Relaxed structures: In0.1875Al0.6875Ga0.125As/In0.8125Al0.1875As on InP(001)

Each layer is strained to the substrate's lattice, and an alloy is one quasirandom cell.

A superlattice of the two layers (Al22As48Ga2In24), relaxed in r2SCAN:
96
Lattice="8.3226 0 0 0 8.3226 0 0 0 35.1627" pbc="T T T"
In 8.284 8.282 0.623
Al 4.198 4.195 0.683
Al 8.286 4.198 0.671
Al 4.201 8.286 0.679
As 2.077 4.287 1.98
As 2.167 8.203 2.046
As 6.245 4.158 2.104
As 6.157 0.005 2.17
In 2.092 2.097 3.455
Al 6.229 2.092 3.51
Al 2.094 6.231 3.493
Al 6.23 6.232 3.478
As 8.307 6.237 4.836
As 8.239 2.08 4.939
As 4.177 6.231 4.861
As 4.245 2.086 4.965
Al 4.189 4.189 6.257
Al 8.289 4.189 6.255
Al 4.189 8.289 6.258
Ga 8.288 8.288 6.258
As 2.086 4.253 7.544
As 2.079 8.233 7.57
As 6.23 4.17 7.655
As 6.236 8.314 7.68
In 2.095 2.093 9.035
Al 6.229 2.094 9.038
Ga 2.091 6.231 9.014
Al 6.232 6.23 9.027
As 4.173 6.245 10.42
As 8.314 6.158 10.355
As 4.261 2.077 10.529
As 8.224 2.167 10.462
Al 4.188 4.191 11.83
Al 8.294 4.194 11.836
Al 4.189 8.293 11.845
In 8.288 8.291 11.891
As 2.082 4.251 13.143
As 6.237 4.184 13.246
As 2.2 8.237 13.273
As 6.112 8.312 13.377
Al 2.117 6.206 14.646
In 2.118 2.121 14.698
Al 6.204 2.12 14.661
Al 6.207 6.211 14.676
As 0.005 6.249 15.944
As 8.201 2.072 16.07
As 4.158 6.117 16.065
As 4.287 2.198 16.19
Al 4.198 4.2 17.611
In 8.281 4.203 17.578
In 4.198 8.281 17.574
In 8.275 8.279 17.61
As 2.171 4.167 18.986
As 2.093 0 19.102
As 6.146 4.288 19.121
As 6.215 8.202 19.237
In 2.12 2.122 20.613
In 6.207 2.117 20.617
In 2.116 6.207 20.625
Al 6.207 6.208 20.664
As 0.005 2.087 22.129
As 8.233 6.226 22.055
As 4.161 2.183 22.245
As 4.252 6.138 22.17
Al 4.175 4.177 23.67
In 8.313 4.176 23.675
In 4.173 8.305 23.667
In 8.31 8.3 23.668
As 2.186 4.173 25.119
As 6.139 4.162 25.138
As 2.089 8.317 25.234
As 6.233 0 25.254
In 2.122 2.12 26.768
In 6.208 2.119 26.77
In 2.12 6.208 26.765
In 6.205 6.205 26.767
As 8.318 2.097 28.301
As 0.001 6.224 28.281
As 4.175 2.175 28.417
As 4.163 6.147 28.398
Al 4.177 4.174 29.85
In 8.306 4.172 29.882
In 4.178 8.312 29.88
In 8.301 8.31 29.852
As 2.2 4.161 31.286
As 2.071 0.005 31.41
As 6.121 4.252 31.361
As 6.247 8.233 31.485
In 2.127 2.124 32.921
In 6.204 2.12 32.909
In 2.123 6.203 32.916
Al 6.206 6.203 32.871
As 8.205 6.111 34.298
As 0.001 2.202 34.43
As 4.289 6.238 34.43
As 4.168 2.08 34.563
